Relaxed structures: P-6m2 WC(10-10) on I-42m Cu2HgSiTe4(001)

9 cells of WC(10-10) on 2 of Cu2HgSiTe4(001), with [0001] along [110]; the film is strained by +1.9% and −0.7% in the plane and −0.4% along its normal. The learned potential PET-MAD placed the film on the substrate, for up to three pairs of terminations. DFT then relaxed up to 6 Å on each side of the interface, with the rest of the substrate held and the rest of the film rigid, and the same atoms of each slab alone.

The interface (45 C, 16 Cu, 8 Hg, 8 Si, 32 Te and 45 W atoms), relaxed in r2SCAN+rVV10:
154
Lattice="6.1213 6.1213 0 -6.1213 6.1213 0 0 0 48" pbc="T T F"
Te -1.153 1.529 6.745
Te 1.196 4.625 6.745
Cu -3.062 6.167 6.717
Cu 3.059 6.167 6.717
Te -1.153 7.65 6.745
Te 1.196 10.746 6.745
Hg -3.069 9.167 8.243
Hg 3.053 9.167 8.243
Si -0.002 6.12 8.408
Si 6.12 6.12 8.408
Te -1.434 4.707 9.961
Te 4.687 4.707 9.961
Te -4.695 7.532 9.969
Te 1.426 7.532 9.969
Cu 0 3.061 11.314
Cu -3.061 6.121 11.314
Cu 3.061 6.121 11.314
Cu 0 9.182 11.314
Te -1.658 1.659 12.665
Te -4.463 4.463 12.665
Te 1.658 4.463 12.665
Te -1.659 7.78 12.665
Hg 0 0 14.262
Si -3.061 3.061 14.262
Si 3.061 3.061 14.262
Hg 0 6.121 14.262
Te 1.659 1.659 15.86
Te -1.659 4.463 15.86
Te 4.463 4.463 15.86
Te 1.658 7.78 15.86
Cu 0 3.061 17.211
Cu -3.061 6.121 17.211
Cu 3.061 6.121 17.211
Cu 0 9.182 17.211
Te -1.402 1.402 18.561
Te -4.719 4.719 18.561
Te 1.402 4.719 18.561
Te -1.402 7.523 18.561
Si 0 0 20.159
Hg -3.061 3.061 20.159
Hg 3.061 3.061 20.159
Si 0 6.121 20.159
Te 1.402 1.402 21.757
Te -1.402 4.719 21.757
Te 4.719 4.719 21.757
Te 1.402 7.523 21.757
Cu 0 3.061 23.107
Cu -3.061 6.121 23.107
Cu 3.061 6.121 23.107
Cu 0 9.182 23.107
Te -4.493 4.501 24.46
Te 1.65 4.483 24.471
Te -1.626 7.739 24.46
Te 4.473 7.757 24.471
Si -3.063 3.084 26.018
Si -3.061 9.151 26.017
Hg 0.022 0.038 26.203
Hg -0.027 6.073 26.203
Te -1.763 4.464 27.715
Te 4.384 4.465 27.669
Te -4.358 7.767 27.712
Te 1.737 7.765 27.668
Cu -0.003 3.049 28.981
Cu -0.003 9.171 28.986
C -1.009 2.021 30.538
C 1.001 4.073 30.54
C 3.056 6.107 30.64
C 0.966 8.183 30.558
C -0.975 10.152 30.558
C -3.078 4.064 30.672
C -5.092 6.1 30.67
C -1.038 6.114 30.669
C -3.053 8.15 30.672
W 3.05 4.069 31.229
W 1.013 6.098 31.23
W 5.1 6.116 31.23
W 3.062 8.145 31.228
W 1.012 2.022 31.256
W -1.021 4.071 31.256
W -3.065 6.107 31.287
W -1.04 8.128 31.298
W 1.032 10.207 31.299
C -0.008 1.008 32.949
C -2.043 3.04 32.943
C 2.034 3.053 32.943
C -0.001 5.085 32.949
C 4.077 5.081 32.931
C 2.035 7.134 32.931
C -4.08 5.091 32.991
C -2.05 7.123 32.991
C -0.005 9.168 32.978
W -0.005 3.046 33.776
W -2.044 5.086 33.79
W 2.036 5.088 33.768
W -4.086 7.128 33.79
W -0.002 7.127 33.784
W 4.076 7.127 33.768
W -2.045 9.171 33.784
W 2.036 9.165 33.784
W -0.007 11.209 33.784
C -1.026 2.026 35.458
C -3.066 4.067 35.458
C 1.014 4.067 35.458
C -5.107 6.107 35.458
C -1.026 6.107 35.458
C 3.055 6.107 35.458
C -3.066 8.148 35.458
C 1.014 8.148 35.458
C -1.026 10.188 35.458
W 1.018 2.026 36.294
W -1.023 4.067 36.294
W 3.058 4.067 36.294
W -3.063 6.107 36.294
W 1.018 6.107 36.294
W 5.098 6.107 36.294
W -1.023 8.148 36.294
W 3.058 8.148 36.294
W 1.018 10.188 36.294
C -0.002 1.006 37.96
C -2.043 3.046 37.96
C 2.038 3.046 37.96
C -4.083 5.087 37.96
C -0.002 5.087 37.96
C 4.079 5.087 37.96
C -2.043 7.127 37.96
C 2.038 7.127 37.96
C -0.002 9.168 37.96
W -0.003 3.047 38.813
W -2.043 5.088 38.813
W 2.038 5.088 38.813
W -4.084 7.128 38.813
W -0.003 7.128 38.813
W 4.078 7.128 38.813
W -2.043 9.168 38.813
W 2.038 9.168 38.813
W -0.003 11.209 38.813
C -1.022 2.025 40.517
C -3.063 4.066 40.517
C 1.018 4.066 40.517
C -5.103 6.106 40.517
C -1.022 6.106 40.517
C 3.058 6.106 40.517
C -3.063 8.147 40.517
C 1.018 8.147 40.517
C -1.022 10.187 40.517
W 1.017 2.026 41.233
W -1.023 4.066 41.233
W 3.058 4.066 41.233
W -3.063 6.107 41.233
W 1.017 6.107 41.233
W 5.098 6.107 41.233
W -1.023 8.147 41.233
W 3.058 8.147 41.233
W 1.017 10.187 41.233

The strained slab of P-6m2 WC(10-10) alone (45 C and 45 W atoms), relaxed in r2SCAN+rVV10:
90
Lattice="6.1213 6.1213 0 -6.1213 6.1213 0 0 0 24" pbc="T T F"
C -1.028 2.025 6.713
C -3.068 4.066 6.713
C 1.012 4.066 6.713
C -5.109 6.106 6.713
C -1.028 6.106 6.713
C 3.053 6.106 6.713
C -3.068 8.147 6.713
C 1.012 8.146 6.713
C -1.028 10.187 6.713
W 1.012 2.025 7.312
W -1.028 4.066 7.312
W 3.053 4.066 7.312
W -3.069 6.106 7.312
W 1.012 6.106 7.312
W 5.093 6.106 7.312
W -1.028 8.146 7.312
W 3.053 8.146 7.312
W 1.012 10.187 7.312
C -0.008 1.005 9.017
C -2.049 3.045 9.017
C 2.032 3.045 9.017
C -4.089 5.086 9.017
C -0.008 5.086 9.017
C 4.073 5.086 9.017
C -2.049 7.126 9.017
C 2.032 7.126 9.017
C -0.008 9.167 9.017
W -0.008 3.046 9.838
W -2.049 5.086 9.838
W 2.032 5.086 9.838
W -4.089 7.126 9.838
W -0.008 7.126 9.838
W 4.073 7.126 9.838
W -2.049 9.167 9.838
W 2.032 9.167 9.838
W -0.008 11.207 9.838
C -1.03 2.025 11.513
C -3.07 4.066 11.513
C 1.011 4.066 11.513
C -5.11 6.106 11.513
C -1.029 6.106 11.513
C 3.051 6.106 11.513
C -3.07 8.146 11.513
C 1.011 8.146 11.513
C -1.029 10.187 11.513
W 1.014 2.025 12.349
W -1.026 4.066 12.349
W 3.054 4.066 12.349
W -3.067 6.106 12.349
W 1.014 6.106 12.349
W 5.095 6.106 12.349
W -1.026 8.147 12.349
W 3.055 8.147 12.349
W 1.014 10.187 12.349
C -0.006 1.005 14.015
C -2.046 3.045 14.015
C 2.035 3.045 14.015
C -4.087 5.086 14.015
C -0.006 5.086 14.015
C 4.075 5.086 14.015
C -2.046 7.126 14.015
C 2.035 7.126 14.015
C -0.006 9.167 14.015
W -0.006 3.046 14.868
W -2.047 5.087 14.868
W 2.034 5.087 14.868
W -4.087 7.127 14.868
W -0.006 7.127 14.868
W 4.074 7.127 14.868
W -2.047 9.167 14.868
W 2.034 9.167 14.868
W -0.006 11.208 14.868
C -1.026 2.024 16.572
C -3.066 4.065 16.572
C 1.015 4.065 16.572
C -5.107 6.105 16.572
C -1.026 6.105 16.572
C 3.055 6.105 16.572
C -3.066 8.146 16.572
C 1.015 8.146 16.572
C -1.026 10.186 16.572
W 1.014 2.025 17.289
W -1.026 4.065 17.289
W 3.054 4.065 17.289
W -3.067 6.106 17.289
W 1.014 6.106 17.289
W 5.095 6.106 17.289
W -1.027 8.146 17.289
W 3.054 8.146 17.289
W 1.014 10.186 17.289
